Relaxed structures from a DFT study of an O vacancy in amorphous In-Ga-Zn oxide (In:Ga:Zn = 4:1:1)

They can include metastable forms and reference structures, such as a clean host or a free molecule. Learned potentials proposed many of the starting structures, and made any amorphous part.

A periodic cell (Ga12In48O101Zn12), relaxed in HSE06:
173
Lattice="13.1555 0 0 0 13.1555 0 0 0 13.1555" pbc="T T T"
O 1.136 0.599 0.156
O 4.863 3.406 0.215
In 3.52 7.282 0.154
In 8.867 3.692 0.529
In 7.104 6.911 0.484
O 9.624 11.093 0.611
O 2.322 5.556 0.707
Ga 11.445 1.492 0.821
In 5.975 1.664 0.798
O 2.469 11.476 0.811
In 2.991 0.421 1.133
O 9.63 1.727 1.065
O 12.131 5.275 1.19
In 10.53 6.648 1.172
O 0.77 8.196 1.189
In 0.41 11.956 1.245
O 11.65 12.874 1.225
O 5.358 10.93 1.432
O 7.404 0.165 1.565
In 3.617 4.186 1.626
O 8.87 7.928 1.601
O 7.353 3.025 1.829
In 3.583 9.955 1.896
In 0.688 6.232 1.99
O 9.726 4.718 2.138
O 6.44 5.901 2.112
O 3.838 7.897 2.126
O 2.731 2.373 2.24
O 12.097 2.482 2.239
O 4.769 0.572 2.395
O 12.355 10.681 2.54
In 10.446 11.474 2.514
Ga 11.65 4.237 2.657
O 1.323 0.053 2.886
In 8.564 1.486 2.894
O 11.826 7.309 2.908
In 6.26 12.1 2.867
In 0.048 8.911 3.15
In 0.815 2.225 3.203
O 0.654 4.398 3.202
In 7.774 4.824 3.24
O 8.518 10.908 3.287
In 5.138 6.943 3.418
O 2.047 10.088 3.386
O 3.883 5.063 3.496
O 6.326 8.695 3.5
In 8.373 8.729 3.47
O 10.126 0.019 3.849
O 1.565 7.05 3.834
In 3.811 1.639 3.971
O 7.318 0.376 4.252
O 8.709 6.489 4.317
O 8.376 3.103 4.418
O 11.199 4.67 4.439
O 5.357 11.129 4.449
O 5.37 2.795 4.572
In 2.104 5.104 4.648
In 10.79 6.894 4.627
In 1.675 11.913 4.552
O 10.116 8.921 4.685
O 6.287 5.605 4.796
Zn 8.608 12.158 4.801
O 12.794 2.003 4.948
O 2.243 2.75 5.029
In 2.46 8.687 4.984
In 11.715 0.316 5.145
O 3.189 0.104 5.173
O 4.527 8.064 5.306
Ga 5.875 9.476 5.265
O 0.2 8.825 5.392
O 12.92 11.837 5.371
Zn 9.527 4.156 5.54
Ga 5.124 4.357 5.507
In 6.967 1.94 5.673
O 7.522 8.577 5.769
Ga 7.407 6.681 5.882
In 12.461 3.807 6
O 2.704 10.614 5.973
O 0.799 5.188 6.235
In 4.541 12.058 6.205
O 3.737 5.25 6.342
In 9.294 9.351 6.533
O 11.449 6.721 6.572
Zn 12.742 10.267 6.57
O 8.784 11.452 6.554
Ga 1.871 1.973 6.681
O 8.477 5.41 6.767
In 0.378 7.153 6.79
O 2.44 7.702 6.817
O 5.785 0.556 6.945
O 5.687 10.452 6.948
O 8.459 1.289 6.951
O 6.041 3.588 6.991
O 10.669 3.72 7.05
Ga 4.24 7.063 7.001
O 11.204 0.439 7.162
O 6.133 6.844 7.341
O 1.47 0.359 7.505
O 0.335 2.74 7.566
O 11.002 10.003 7.615
Zn 10.489 11.864 7.726
Zn 10.017 2.054 7.796
O 3.271 2.573 7.784
Ga 2.457 10.505 7.803
In 7.581 12.76 7.778
In 10.187 5.899 8.028
Zn 12.87 0.416 8.225
O 9.075 7.961 8.199
O 0.698 10.492 8.178
O 3.635 11.947 8.216
In 5.228 2.039 8.417
In 3.186 4.573 8.4
In 7.272 4.58 8.415
O 3.875 6.525 8.833
O 0.542 7.142 8.839
Zn 7.135 7.771 8.835
O 3.426 9.357 8.888
In 5.136 10.585 9.067
O 9.131 12.063 9.223
In 2.526 0.252 9.329
O 6.963 2.677 9.292
Ga 0.409 3.25 9.329
O 9.149 4.741 9.35
In 10.467 8.9 9.455
O 6.546 12.189 9.452
O 11.962 12.393 9.525
O 9.98 1.686 9.719
O 1.616 4.563 9.69
In 2.254 7.848 9.717
O 6.796 9.473 9.656
O 6.904 6.062 9.964
In 12.171 6.328 10.038
O 4.28 1.118 10.072
O 0.84 1.595 10.126
O 4.458 4.005 10.113
O 12.157 4.109 10.094
Ga 10.384 13.113 10.144
In 0.126 10.793 10.21
Ga 7.89 10.888 10.277
O 12.151 9.094 10.493
O 1.733 12.056 10.638
Zn 8.074 2.134 10.696
In 4.954 5.958 10.688
O 9.349 9.87 10.885
Zn 10.886 3.001 10.971
Zn 8.584 5.329 11.046
O 1.526 9.245 11.183
O 4.66 11.223 11.179
Zn 5.61 13.025 11.182
O 2.974 6.637 11.343
In 3.962 2.603 11.617
O 9.128 3.406 11.716
In 1.546 5.122 11.791
O 0.061 6.515 11.788
In 2.743 10.782 11.923
O 10.175 13.028 11.914
Ga 0.687 1.76 12.002
O 7.308 11.491 11.957
O 7.065 1.133 12.064
O 1.984 3.125 12.197
O 12.07 2.149 12.37
In 12.978 8.591 12.471
O 5.323 6.452 12.649
O 12.901 10.832 12.607
O 4.374 0.8 12.747
O 7.211 8.733 12.731
In 5.802 10.202 12.684
Zn 11.226 11.658 12.721
O 8.707 5.786 12.89
O 10.96 8.12 12.947
In 9.211 9.232 12.914
O 3.87 9.29 12.956
In 8.439 12.882 13.001
